Relaxed point defects in RbTiWO5F (Ima2)

Each is one defect in a periodic cell, named by the atoms that it adds and removes. Nearby atoms may have rearranged, and its site needn't be the most stable one. Unless it was free, the lattice is the bulk crystal's, which may come from another functional.

O in place of one Ti atom (F8O41Rb8Ti7W8, charge +4), loosely relaxed in r2SCAN:
72
Lattice="7.2438 0 -7.3702 7.2438 0 7.3702 7.2438 -10.1456 0" pbc="T T T"
F 9.035 -1.867 -6.69
W 10.825 -5.033 -6.474
F 12.727 -8.261 -6.391
O 10.338 -3.772 -5.233
O 11.344 -6.229 -5.104
Ti 8.88 -2.528 -4.848
Ti 12.601 -7.504 -4.544
O 10.445 -1.15 -4.411
O 7.791 -1.078 -4.303
O 11.383 -8.735 -4.067
O 14.105 -8.674 -4.101
Rb 9.142 -6.497 -3.026
Rb 12.561 -3.684 -2.955
F 8.918 -3.163 -2.964
W 3.631 -0.181 -3.017
W 10.853 -0.069 -3.04
W 14.512 -10.043 -2.949
O 16.409 -9.467 -2.862
O 5.554 -0.598 -2.87
F 12.636 -6.849 -2.684
Rb 5.675 -3.671 -2.689
Rb 16.078 -6.488 -2.581
O 3.187 -1.493 -1.734
O 10.539 -1.37 -1.747
O 14.137 -8.842 -1.452
O 7.794 -1.173 -1.529
O 11.418 -9.063 -1.397
O 18.678 -9.002 -1.439
Ti 9.022 -2.382 -1.08
Ti 12.666 -7.904 -0.951
O 10.357 -4.043 -0.923
O 6.922 -6.386 -0.48
O 14.861 -3.833 -0.519
O 18.489 -6.456 -0.378
O 13.818 -6.293 -0.397
O 7.734 -3.69 -0.368
O 11.096 -6.593 -0.343
W 10.754 -5.065 0.445
Rb 5.084 -1.261 0.528
F 9.481 -1.88 0.621
W 7.141 -5.141 0.726
O 5.396 -4.414 0.716
Rb 12.673 -1.25 0.728
Rb 16.394 -9.087 0.835
W 14.464 -5.085 0.758
O 12.467 -4.294 0.845
O 16.187 -5.734 0.923
Rb 9.101 -8.932 1.023
F 12.766 -8.368 0.976
O 9.075 -5.304 1.174
O 7.119 -3.084 2.041
O 14.813 -3.683 2.133
O 13.747 -6.149 2.25
O 6.768 -6.052 2.267
O 11.267 -4.776 2.502
O 11.293 -6.083 2.56
O 7.949 -2.273 2.601
O 7.484 -1.05 2.652
Ti 12.903 -7.701 2.856
O 10.704 -1.163 2.948
O 11.401 -8.718 3.221
O 14.279 -8.726 3.303
O 5.58 -0.554 4.361
O 16.35 -9.61 4.501
F 9.009 -3.639 4.515
F 12.803 -6.941 4.701
W 14.517 -10.023 4.781
O 7.748 -1.423 5.602
O 14.126 -8.978 6.145
Ti 9.1 -2.743 6.097
Ti 12.454 -7.701 6.479
O 10.333 -3.948 6.831

O in place of one Ti atom (F8O41Rb8Ti7W8, charge -2), loosely relaxed in r2SCAN:
72
Lattice="7.2438 0 -7.3702 7.2438 0 7.3702 7.2438 -10.1456 0" pbc="T T T"
F 12.51 -8.392 -6.605
W 11.024 -4.971 -6.542
F 9.035 -1.824 -6.355
O 11.314 -6.36 -5.146
O 7.693 -3.904 -4.961
O 10.404 -3.898 -4.961
Ti 12.657 -7.536 -4.794
Ti 9.047 -2.77 -4.534
O 13.97 -8.959 -4.267
O 11.344 -8.889 -4.187
O 7.679 -1.34 -4.121
O 10.403 -1.333 -4.117
Rb 9.096 -6.457 -3.058
Rb 12.917 -3.658 -3.102
W 18.094 -10.142 -2.966
W 3.61 -0.089 -3.012
W 7.232 -0.011 -2.968
O 16.284 -9.481 -2.929
F 12.836 -6.813 -2.938
O 5.46 -0.603 -2.683
F 9.059 -3.223 -2.625
O 14.115 -8.736 -1.576
O 18.446 -8.725 -1.583
O 11.34 -8.751 -1.522
O 3.141 -1.148 -1.406
O 7.696 -1.143 -1.435
O 10.393 -1.143 -1.423
Ti 12.709 -7.704 -1.131
O 6.658 -6.159 -0.71
O 11.425 -6.112 -0.747
Ti 9.043 -2.158 -0.743
O 14.027 -6.237 -0.454
O 14.893 -3.652 -0.286
O 3.228 -3.614 -0.255
O 7.693 -3.6 -0.236
O 10.392 -3.568 -0.167
Rb 9.081 -8.96 0.514
O 9.087 -5.843 0.458
Rb 16.326 -8.621 0.55
W 7.395 -5.171 0.625
Rb 5.555 -1.324 0.633
Rb 12.6 -1.311 0.631
W 10.995 -5.069 0.671
F 12.779 -8.378 0.769
W 14.593 -5.067 0.814
O 16.324 -5.658 0.884
F 9.013 -1.245 0.853
O 5.505 -4.389 1.014
O 12.661 -4.369 1.021
O 6.804 -6.553 1.924
O 11.315 -6.496 1.958
O 14.036 -6.37 2.22
O 8.997 -3.563 2.248
O 10.124 -4.413 2.425
O 7.831 -4.389 2.466
Ti 12.703 -7.544 2.592
O 11.356 -8.95 3.102
O 13.986 -8.878 3.198
O 7.368 -1.371 3.208
O 10.705 -1.378 3.205
Rb 12.37 -3.687 4.227
Rb 9.036 -6.453 4.311
O 16.285 -9.575 4.413
F 12.514 -6.812 4.439
W 7.234 -0.098 4.376
O 5.376 -0.597 4.693
F 9.084 -3.402 4.9
O 13.983 -8.765 5.863
O 7.711 -1.161 5.955
Ti 12.622 -7.705 6.247
Ti 9.063 -2.359 6.404
O 11.31 -6.207 6.904

O in place of one Ti atom (F8O41Rb8Ti7W8, charge +3, atomic moments summing to 0.9 μB), loosely relaxed in r2SCAN:
72
Lattice="7.2438 0 -7.3702 7.2438 0 7.3702 7.2438 -10.1456 0" pbc="T T T"
F 9.073 -1.862 -6.661
F 12.721 -8.266 -6.425
W 10.805 -5.036 -6.45
O 10.368 -3.771 -5.198
O 11.348 -6.25 -5.109
Ti 8.894 -2.544 -4.814
Ti 12.615 -7.529 -4.574
O 10.458 -1.174 -4.385
O 7.795 -1.084 -4.314
O 11.387 -8.752 -4.086
O 14.108 -8.693 -4.131
Rb 9.12 -6.485 -3.057
W 14.5 -10.064 -2.954
W 3.609 -0.188 -3.02
W 10.847 -0.062 -3.035
O 16.409 -9.457 -2.884
Rb 12.515 -3.689 -2.851
F 8.941 -3.172 -2.925
O 5.543 -0.602 -2.888
F 12.667 -6.844 -2.72
Rb 5.628 -3.705 -2.683
Rb 16.076 -6.469 -2.648
O 3.196 -1.46 -1.712
O 10.533 -1.349 -1.712
O 7.783 -1.174 -1.56
O 18.669 -8.977 -1.459
O 14.127 -8.841 -1.481
O 11.414 -9.039 -1.412
Ti 12.659 -7.876 -0.987
Ti 9.029 -2.36 -1.025
O 10.345 -3.923 -0.752
O 6.91 -6.363 -0.542
O 14.92 -3.831 -0.506
O 11.159 -6.502 -0.441
O 18.494 -6.441 -0.396
O 13.917 -6.332 -0.424
O 7.71 -3.644 -0.333
W 10.826 -5.059 0.521
Rb 5.076 -1.275 0.543
F 9.369 -1.708 0.647
W 7.154 -5.157 0.712
O 5.409 -4.431 0.742
Rb 12.645 -1.282 0.733
Rb 16.343 -8.966 0.79
W 14.426 -5.096 0.761
O 12.537 -4.35 0.754
F 12.766 -8.334 0.948
O 16.227 -5.699 0.921
Rb 9.1 -8.931 1.034
O 9.054 -5.342 1.121
O 7.109 -3.062 2.015
O 14.841 -3.684 2.147
O 6.777 -6.101 2.237
O 13.879 -6.184 2.257
O 11.21 -6.28 2.367
O 11.083 -4.974 2.67
O 7.913 -2.289 2.659
O 7.498 -1.05 2.684
Ti 12.915 -7.677 2.824
O 10.681 -1.199 2.965
O 11.453 -8.787 3.2
O 14.253 -8.742 3.315
O 5.583 -0.589 4.402
O 16.346 -9.595 4.492
F 9.036 -3.621 4.539
F 12.742 -6.903 4.65
W 14.507 -10.029 4.791
O 7.771 -1.402 5.641
O 14.118 -8.958 6.137
Ti 9.11 -2.753 6.141
Ti 12.449 -7.671 6.452
O 10.39 -3.908 6.847

O in place of one Ti atom (F8O41Rb8Ti7W8, charge +1, atomic moments summing to 0.9 μB), loosely relaxed in r2SCAN:
72
Lattice="7.2438 0 -7.3702 7.2438 0 7.3702 7.2438 -10.1456 0" pbc="T T T"
F 12.784 -8.279 -6.612
F 9.07 -1.853 -6.477
W 10.766 -5.032 -6.409
O 11.329 -6.399 -5.216
O 10.36 -3.904 -5.013
Ti 12.743 -7.549 -4.748
Ti 8.907 -2.641 -4.628
O 11.434 -8.937 -4.298
O 14.073 -8.833 -4.209
O 10.437 -1.281 -4.243
O 7.75 -1.223 -4.166
W 3.601 -0.151 -3.153
Rb 9.067 -6.503 -3.05
W 18.06 -10.139 -3.042
W 14.457 -10.102 -2.887
O 16.361 -9.425 -2.908
F 12.697 -6.829 -2.904
Rb 16.027 -6.255 -2.942
Rb 12.428 -3.599 -2.769
O 5.513 -0.602 -2.768
F 9.008 -3.187 -2.719
O 11.307 -8.826 -1.625
O 10.5 -1.239 -1.573
O 14.073 -8.758 -1.542
O 18.631 -8.829 -1.546
O 3.209 -1.222 -1.55
O 7.761 -1.104 -1.453
Ti 12.594 -7.748 -1.126
Ti 9.106 -2.171 -0.814
O 6.797 -6.124 -0.68
O 11.276 -6.253 -0.61
O 13.955 -6.245 -0.548
O 14.969 -3.73 -0.467
O 3.25 -3.707 -0.327
O 10.395 -3.605 -0.23
O 7.742 -3.518 -0.15
Rb 5.305 -1.323 0.638
Rb 16.247 -8.635 0.653
W 10.814 -5.095 0.686
W 7.141 -5.03 0.688
W 14.392 -5.008 0.675
Rb 12.521 -1.198 0.695
F 12.645 -8.325 0.784
O 16.271 -5.675 0.823
F 9.272 -1.276 0.771
O 9.029 -5.59 0.862
O 5.409 -4.401 0.9
O 12.635 -4.372 0.854
Rb 9.099 -8.873 1.035
O 11.208 -6.55 2.138
O 14.055 -6.374 2.121
O 6.804 -6.317 2.095
O 14.915 -3.826 2.254
Ti 12.925 -7.671 2.641
O 7.426 -3.882 2.625
O 10.952 -5.19 2.67
O 8.027 -2.655 2.658
O 7.123 -1.7 3.005
O 14.117 -8.966 3.101
O 11.448 -8.926 3.108
O 10.813 -1.474 3.107
O 16.294 -9.731 4.196
F 12.743 -6.888 4.451
Rb 12.567 -3.699 4.561
O 5.486 -0.596 4.572
W 14.447 -10.094 4.671
F 9.333 -3.464 4.735
O 7.789 -1.284 5.776
O 14.165 -8.805 5.86
Ti 12.479 -7.538 6.313
Ti 9.242 -2.514 6.291
O 11.32 -6.292 6.869

O in place of one Ti atom (F8O41Rb8Ti7W8, charge -1, atomic moments summing to 0.9 μB), loosely relaxed in r2SCAN:
72
Lattice="7.2438 0 -7.3702 7.2438 0 7.3702 7.2438 -10.1456 0" pbc="T T T"
F 12.568 -8.361 -6.6
W 10.979 -4.983 -6.556
F 9.035 -1.841 -6.367
O 11.315 -6.367 -5.163
O 10.397 -3.919 -4.977
Ti 12.63 -7.553 -4.776
Ti 9.04 -2.784 -4.549
O 13.992 -8.94 -4.264
O 11.355 -8.865 -4.185
O 7.671 -1.356 -4.153
O 10.408 -1.36 -4.143
Rb 9.068 -6.473 -3.093
Rb 12.841 -3.647 -3.085
W 3.603 -0.079 -2.99
W 7.238 -0.032 -2.991
W 10.848 -0.034 -2.985
O 16.287 -9.512 -2.932
F 12.85 -6.827 -2.936
O 5.461 -0.594 -2.709
F 9.038 -3.254 -2.645
O 14.135 -8.772 -1.56
O 18.445 -8.763 -1.564
O 11.35 -8.748 -1.528
O 7.683 -1.19 -1.47
O 10.396 -1.184 -1.452
O 3.136 -1.139 -1.41
Ti 12.752 -7.735 -1.141
O 6.731 -6.137 -0.793
O 11.393 -6.107 -0.803
Ti 9.037 -2.188 -0.762
O 14.001 -6.244 -0.467
O 14.88 -3.652 -0.3
O 3.226 -3.625 -0.274
O 7.71 -3.603 -0.157
O 10.363 -3.593 -0.151
Rb 9.085 -8.99 0.538
Rb 16.325 -8.644 0.607
O 9.066 -5.793 0.599
W 7.296 -5.208 0.61
W 10.965 -5.137 0.618
Rb 12.572 -1.329 0.638
Rb 5.589 -1.3 0.66
F 12.754 -8.37 0.77
O 16.315 -5.659 0.842
W 14.56 -5.062 0.796
F 9.015 -1.268 0.831
O 5.508 -4.393 1.015
O 12.63 -4.398 0.99
O 6.803 -6.463 1.971
O 11.28 -6.47 1.961
O 14.014 -6.371 2.203
O 14.932 -3.92 2.385
O 9.063 -3.49 2.362
O 7.946 -4.24 2.535
O 10.166 -4.245 2.535
Ti 12.696 -7.551 2.591
O 11.339 -8.95 3.108
O 13.971 -8.863 3.192
O 7.396 -1.347 3.2
O 10.685 -1.348 3.209
Rb 9.063 -6.519 4.31
Rb 12.541 -3.635 4.279
O 16.285 -9.55 4.414
F 12.485 -6.825 4.434
W 7.238 -0.084 4.377
O 5.38 -0.602 4.669
F 9.074 -3.391 4.898
O 13.98 -8.764 5.85
O 7.714 -1.152 5.946
Ti 12.593 -7.735 6.228
Ti 9.052 -2.354 6.404
O 11.36 -6.21 6.901

O in place of one W atom (F8O41Rb8Ti8W7, charge +2, atomic moments summing to 1.7 μB), loosely relaxed in r2SCAN:
72
Lattice="7.2438 0 -7.3702 7.2438 0 7.3702 7.2438 -10.1456 0" pbc="T T T"
W 10.814 -5.109 -6.811
F 12.767 -8.321 -6.456
F 9.022 -1.832 -6.462
O 10.641 -3.762 -5.295
O 11.284 -6.289 -5.231
O 7.837 -3.845 -5.111
Ti 12.591 -7.329 -4.723
Ti 9.293 -2.819 -4.731
O 11.482 -8.875 -4.169
O 10.077 -1.161 -4.145
O 13.984 -8.866 -3.902
O 7.513 -1.725 -3.425
W 17.914 -9.973 -2.971
Rb 8.968 -6.561 -2.987
Rb 12.765 -3.633 -2.976
W 3.629 -0.033 -3
O 14.101 -9.51 -2.788
O 16.485 -9.015 -2.761
F 12.585 -6.682 -2.839
F 9.441 -3.485 -2.833
O 5.221 -0.828 -2.636
O 7.575 -1.712 -2.193
O 13.991 -8.802 -1.676
O 11.329 -8.781 -1.537
O 10.229 -1.205 -1.539
O 18.696 -8.981 -1.403
O 3.052 -1.18 -1.422
Ti 12.418 -7.464 -1.017
Ti 9.413 -2.711 -0.987
O 7.831 -3.803 -0.562
O 6.875 -6.376 -0.514
O 14.012 -6.329 -0.484
O 14.955 -3.798 -0.454
O 11.262 -6.262 -0.441
O 10.688 -3.712 -0.373
Rb 12.508 -1.301 0.547
Rb 9.126 -8.782 0.572
Rb 16.33 -8.781 0.558
W 7.194 -5.043 0.67
O 5.467 -4.423 0.691
Rb 5.218 -1.266 0.697
F 12.737 -8.314 0.777
O 16.347 -5.72 0.78
W 14.423 -5.044 0.762
F 8.995 -1.822 0.774
O 9.096 -5.695 0.918
O 12.715 -4.421 1.014
W 10.824 -5.111 1.113
O 14.107 -6.378 2.192
O 6.785 -6.314 2.168
O 7.715 -3.818 2.151
O 11.389 -6.346 2.299
O 10.393 -3.802 2.295
Ti 8.896 -2.536 2.639
Ti 12.879 -7.643 2.655
O 11.435 -8.925 3.089
O 10.354 -1.232 3.089
O 14.114 -8.891 3.17
O 7.636 -1.319 3.175
Rb 8.832 -6.167 4.423
Rb 12.539 -3.941 4.419
O 16.276 -9.576 4.537
F 12.78 -6.981 4.539
F 9.001 -3.195 4.53
O 5.415 -0.607 4.518
W 7.168 -0.057 4.517
O 14.117 -8.914 5.909
O 7.601 -1.326 5.893
Ti 12.733 -7.807 6.354
Ti 9.028 -2.371 6.352
O 11.392 -6.369 6.777
O 10.399 -3.805 6.754

O in place of one W atom (F8O41Rb8Ti8W7, charge +4, atomic moments summing to 1.7 μB), loosely relaxed in r2SCAN:
72
Lattice="7.2438 0 -7.3702 7.2438 0 7.3702 7.2438 -10.1456 0" pbc="T T T"
W 10.812 -5.123 -6.862
F 12.805 -8.301 -6.434
F 9.062 -1.813 -6.431
O 10.652 -3.75 -5.353
O 11.292 -6.256 -5.277
O 7.883 -3.913 -5.146
Ti 12.561 -7.315 -4.723
Ti 9.284 -2.873 -4.745
O 11.465 -8.849 -4.176
O 10.009 -1.122 -3.982
O 14.02 -8.847 -3.922
O 7.559 -1.758 -3.484
Rb 12.716 -3.701 -2.958
W 3.736 -0.039 -2.978
Rb 8.931 -6.498 -2.876
F 9.467 -3.562 -2.87
W 17.874 -9.736 -2.794
O 14.193 -9.507 -2.823
F 12.555 -6.701 -2.837
O 5.227 -0.941 -2.828
O 16.447 -8.766 -2.689
O 7.435 -1.919 -2.277
O 13.933 -8.922 -1.704
O 10.038 -1.181 -1.737
O 11.361 -8.838 -1.559
O 2.985 -1.085 -1.457
O 18.717 -8.973 -1.332
Ti 12.413 -7.443 -1.001
Ti 9.362 -2.8 -1.026
O 7.884 -3.891 -0.589
O 13.991 -6.345 -0.54
O 14.989 -3.805 -0.476
O 6.931 -6.439 -0.448
O 11.248 -6.271 -0.434
O 10.685 -3.714 -0.398
O 5.496 -4.416 0.638
Rb 5.288 -1.276 0.633
O 16.365 -5.742 0.668
W 14.42 -5.068 0.72
F 9.012 -1.833 0.708
Rb 12.502 -1.301 0.663
Rb 16.353 -8.761 0.798
Rb 9.12 -8.749 0.782
F 12.716 -8.321 0.772
W 7.196 -5.009 0.778
O 9.123 -5.707 0.983
O 12.741 -4.426 0.975
W 10.824 -5.109 1.139
O 14.146 -6.434 2.128
O 7.741 -3.79 2.114
O 6.774 -6.276 2.204
O 11.439 -6.311 2.326
O 10.422 -3.734 2.26
Ti 8.966 -2.444 2.619
Ti 12.912 -7.665 2.655
O 10.253 -1.103 3.032
O 11.398 -8.905 3.137
O 14.096 -8.962 3.177
O 7.576 -1.348 3.157
O 16.233 -9.52 4.531
F 12.875 -7.003 4.544
Rb 8.794 -5.994 4.5
Rb 12.504 -4.06 4.456
F 9.067 -3.118 4.5
O 5.305 -0.676 4.543
W 7.011 -0.184 4.524
O 14.12 -8.978 5.896
O 7.561 -1.385 5.862
Ti 12.906 -7.719 6.396
Ti 9.054 -2.379 6.362
O 11.45 -6.344 6.725
O 10.421 -3.765 6.723

O in place of one W atom (F8O41Rb8Ti8W7, charge -2, atomic moments summing to 1.7 μB), loosely relaxed in r2SCAN:
72
Lattice="7.2438 0 -7.3702 7.2438 0 7.3702 7.2438 -10.1456 0" pbc="T T T"
W 10.812 -5.135 -6.652
F 12.61 -8.359 -6.566
F 9.21 -1.838 -6.377
O 11.181 -6.57 -5.241
O 13.932 -6.39 -5.1
O 10.274 -3.997 -4.945
O 14.351 -8.98 -4.79
Ti 12.573 -7.577 -4.744
O 7.476 -1.033 -4.731
Ti 9.087 -2.73 -4.606
O 11.68 -9.158 -4.109
O 14.562 -10.059 -4
O 10.438 -1.457 -4.027
O 16.891 -9.035 -3.382
Rb 9.068 -6.571 -3.146
Rb 12.729 -3.704 -3.085
F 12.417 -6.807 -2.898
W 10.955 -0.095 -2.855
F 8.633 -2.964 -2.702
W 4.004 -0.233 -2.748
O 5.47 -1.125 -2.582
O 14.28 -8.369 -1.755
O 10.171 -1.057 -1.453
O 11.507 -9.028 -1.429
O 18.679 -8.927 -1.45
O 3.132 -1.243 -1.295
Ti 12.864 -7.705 -1.158
Ti 8.725 -2.2 -0.835
O 7.552 -1.025 -0.673
O 11.25 -6.304 -0.535
O 13.887 -6.12 -0.487
O 6.648 -6.269 -0.424
O 3.09 -3.784 -0.372
O 10.302 -3.743 -0.432
O 7.57 -3.738 -0.339
O 14.868 -3.638 -0.325
Rb 16.196 -8.791 0.314
Rb 9.29 -8.798 0.592
Rb 12.559 -1.228 0.561
W 10.804 -5.058 0.672
F 12.944 -8.322 0.773
W 14.412 -4.993 0.834
O 8.97 -5.754 0.853
O 16.198 -5.701 0.873
W 7.209 -5.057 0.885
Rb 5.237 -1.287 0.859
O 5.299 -4.462 1.038
O 12.556 -4.365 0.959
F 9.28 -1.852 1.066
O 11.281 -6.507 2.109
O 13.992 -6.253 2.263
O 7.67 -3.893 2.327
O 14.853 -3.728 2.302
O 10.319 -4.028 2.364
Ti 12.66 -7.516 2.575
Ti 9.168 -2.718 2.81
O 11.59 -9.102 3.001
O 14.139 -8.847 3.169
O 7.717 -1.346 3.254
O 10.442 -1.486 3.405
Rb 8.919 -6.364 4.209
Rb 12.689 -3.927 4.284
W 14.688 -10.091 4.381
O 16.406 -9.544 4.509
F 12.627 -6.901 4.498
O 5.505 -0.65 4.61
F 8.969 -3.308 4.717
O 14.146 -8.769 5.846
O 7.701 -1.152 5.988
Ti 12.762 -7.74 6.3
Ti 8.977 -2.325 6.458
O 11.251 -6.32 6.821

O in place of one W atom (F8O41Rb8Ti8W7, charge -4), loosely relaxed in r2SCAN:
72
Lattice="7.2438 0 -7.3702 7.2438 0 7.3702 7.2438 -10.1456 0" pbc="T T T"
F 12.861 -8.375 -6.482
W 10.72 -5.082 -6.547
F 9.332 -1.882 -6.503
O 11.306 -6.525 -5.314
O 10.393 -3.993 -5.151
O 7.508 -1.34 -4.763
Ti 8.765 -2.44 -4.658
Ti 12.631 -7.594 -4.613
O 14.431 -8.332 -4.326
O 11.51 -9.078 -4.201
O 10.373 -1.403 -4.135
Rb 9.062 -6.633 -3.27
Rb 12.642 -3.548 -3.172
O 13.938 -8.938 -3.133
F 12.231 -6.688 -2.879
W 3.891 -0.269 -2.876
W 10.848 -0.094 -2.913
O 16.651 -9.26 -2.82
F 8.704 -3.004 -2.747
O 5.421 -1.055 -2.627
O 14.211 -8.058 -2.017
O 11.516 -8.988 -1.491
O 10.454 -1.307 -1.49
O 18.767 -9.021 -1.397
O 3.158 -1.335 -1.394
Ti 12.534 -7.547 -1.057
Ti 8.87 -2.231 -0.913
O 7.752 -0.975 -0.84
O 6.803 -6.294 -0.557
O 11.255 -6.389 -0.45
O 13.922 -6.292 -0.446
O 10.385 -3.825 -0.395
O 7.685 -3.706 -0.4
O 14.914 -3.753 -0.306
Rb 16.166 -8.706 0.096
Rb 5.338 -1.333 0.591
Rb 12.581 -1.259 0.577
F 12.856 -8.419 0.738
O 5.35 -4.377 0.743
Rb 9.103 -8.917 0.783
O 16.243 -5.844 0.817
W 7.102 -5.064 0.754
O 8.987 -5.783 0.897
W 14.393 -5.081 0.887
W 10.707 -5.036 0.871
O 12.614 -4.453 1.001
F 9.341 -1.841 1.006
O 11.301 -6.543 2.164
O 14.017 -6.42 2.225
O 6.61 -6.12 2.216
O 7.69 -3.782 2.195
O 10.359 -4.03 2.379
O 14.982 -4.018 2.36
Ti 12.638 -7.658 2.61
Ti 8.941 -2.598 2.759
O 11.545 -9.108 3.033
O 14.202 -8.868 3.193
O 10.505 -1.481 3.265
O 7.766 -1.345 3.276
Rb 9.081 -6.315 4.193
Rb 12.719 -3.864 4.276
F 12.658 -6.987 4.511
W 14.579 -10.011 4.558
O 16.413 -9.627 4.585
F 8.947 -3.355 4.617
O 5.577 -0.648 4.576
O 14.197 -8.83 5.924
O 7.71 -1.291 5.997
Ti 12.603 -7.687 6.397
Ti 9.012 -2.451 6.396
O 11.345 -6.448 6.843
O 10.323 -3.958 6.806

O in place of one W atom (F8O41Rb8Ti8W7, charge -6), loosely relaxed in r2SCAN:
72
Lattice="7.2438 0 -7.3702 7.2438 0 7.3702 7.2438 -10.1456 0" pbc="T T T"
W 10.763 -5.083 -6.681
F 12.493 -8.31 -6.477
F 9.229 -1.742 -6.463
O 14.978 -9.28 -5.256
O 11.347 -6.273 -5.295
O 10.489 -3.827 -5.348
O 13.93 -6.07 -4.968
Ti 12.675 -7.498 -4.613
Ti 8.922 -2.657 -4.641
O 14.008 -8.675 -4.519
O 7.426 -1.929 -4.472
O 11.17 -8.703 -4.182
O 10.24 -1.308 -4.033
Rb 8.956 -6.648 -3.476
Rb 12.634 -3.508 -3.306
W 10.929 -10.089 -2.96
Rb 5.593 -3.631 -3.024
O 5.219 -0.775 -3.005
W 17.831 -10.134 -2.784
F 9.283 -3.403 -2.783
F 12.678 -6.908 -2.724
O 16.283 -9.379 -2.567
O 11.415 -8.864 -1.547
O 3.119 -1.202 -1.467
O 18.576 -8.848 -1.362
O 7.578 -1.621 -1.414
O 10.403 -1.224 -1.318
Ti 8.972 -2.464 -1.021
Ti 12.788 -7.721 -0.854
O 14.071 -8.8 -0.669
O 13.949 -6.101 -0.629
O 7.91 -4.041 -0.498
O 6.913 -6.515 -0.257
O 10.515 -3.815 -0.291
O 11.36 -6.366 -0.185
O 14.991 -3.659 -0.166
Rb 9.203 -8.488 0.07
Rb 5.472 -1.111 0.285
O 16.335 -5.875 0.633
Rb 16.501 -9.017 0.678
O 5.485 -4.323 0.666
W 7.152 -5.067 0.84
W 14.428 -5.072 0.849
F 8.97 -1.793 0.889
Rb 12.993 -0.979 0.906
F 12.167 -8.475 1.005
W 10.815 -5.057 0.964
O 9.111 -5.744 1.147
O 12.729 -4.382 1.154
O 13.995 -6.663 1.943
O 7.711 -3.72 2.167
O 10.427 -3.743 2.414
O 11.393 -6.229 2.534
O 15.178 -4.389 2.454
Ti 12.577 -7.592 2.72
Ti 9.043 -2.571 2.724
O 10.205 -1.1 3.077
O 13.98 -8.928 3.221
O 7.587 -1.357 3.295
O 11.268 -8.832 3.384
Rb 8.948 -6.685 4.103
W 7.138 -0.032 4.516
O 16.199 -9.503 4.628
F 12.963 -6.886 4.587
F 8.933 -3.251 4.608
O 5.375 -0.64 4.635
O 14.008 -8.94 5.985
O 7.647 -1.317 5.977
Ti 12.657 -7.724 6.397
Ti 9.081 -2.361 6.413
O 11.499 -6.239 6.735
O 10.383 -3.804 6.741

O in place of one W atom (F8O41Rb8Ti8W7, charge +3, atomic moments summing to 0.9 μB), loosely relaxed in r2SCAN:
72
Lattice="7.2438 0 -7.3702 7.2438 0 7.3702 7.2438 -10.1456 0" pbc="T T T"
W 10.79 -5.146 -6.84
F 12.834 -8.318 -6.45
F 9.088 -1.809 -6.402
O 11.293 -6.308 -5.274
O 10.624 -3.799 -5.309
O 7.847 -3.884 -5.127
Ti 12.585 -7.348 -4.726
Ti 9.273 -2.882 -4.722
O 11.461 -8.856 -4.203
O 10.093 -1.192 -3.951
O 14.001 -8.853 -3.895
O 7.535 -1.725 -3.491
W 10.861 -10.107 -2.981
Rb 12.731 -3.629 -2.984
F 12.569 -6.692 -2.852
Rb 8.917 -6.571 -2.89
F 9.396 -3.594 -2.85
W 17.933 -9.779 -2.81
O 14.073 -9.539 -2.79
O 16.465 -8.872 -2.703
O 5.188 -0.839 -2.689
O 7.448 -1.836 -2.27
O 13.939 -8.878 -1.668
O 10.114 -1.234 -1.738
O 11.314 -8.769 -1.568
O 3.056 -1.158 -1.417
O 18.729 -8.988 -1.331
Ti 12.425 -7.447 -1.022
Ti 9.342 -2.807 -1.016
O 7.837 -3.852 -0.579
O 6.891 -6.397 -0.463
O 11.261 -6.256 -0.451
O 13.995 -6.32 -0.536
O 14.972 -3.785 -0.445
O 10.66 -3.725 -0.4
Rb 9.118 -8.768 0.643
Rb 5.333 -1.252 0.566
Rb 12.509 -1.306 0.584
O 16.339 -5.75 0.72
W 14.396 -5.05 0.728
O 5.465 -4.42 0.681
F 9.035 -1.819 0.708
Rb 16.353 -8.766 0.835
F 12.717 -8.312 0.759
W 7.181 -4.993 0.797
O 9.099 -5.724 0.936
O 12.712 -4.417 0.979
W 10.805 -5.141 1.118
O 14.119 -6.403 2.146
O 7.736 -3.789 2.117
O 6.783 -6.286 2.199
O 11.4 -6.34 2.309
O 10.402 -3.786 2.261
Ti 12.902 -7.663 2.645
Ti 9.01 -2.441 2.636
O 10.348 -1.196 3.045
O 11.394 -8.925 3.107
O 14.099 -8.919 3.148
O 7.642 -1.32 3.137
Rb 12.469 -3.984 4.441
O 16.278 -9.58 4.491
F 12.829 -6.986 4.529
Rb 8.78 -6.076 4.493
F 9.052 -3.141 4.512
O 5.413 -0.62 4.532
W 7.143 -0.115 4.51
O 14.144 -8.903 5.868
O 7.618 -1.331 5.884
Ti 12.893 -7.706 6.387
Ti 9.073 -2.366 6.372
O 11.413 -6.366 6.737
O 10.405 -3.803 6.746
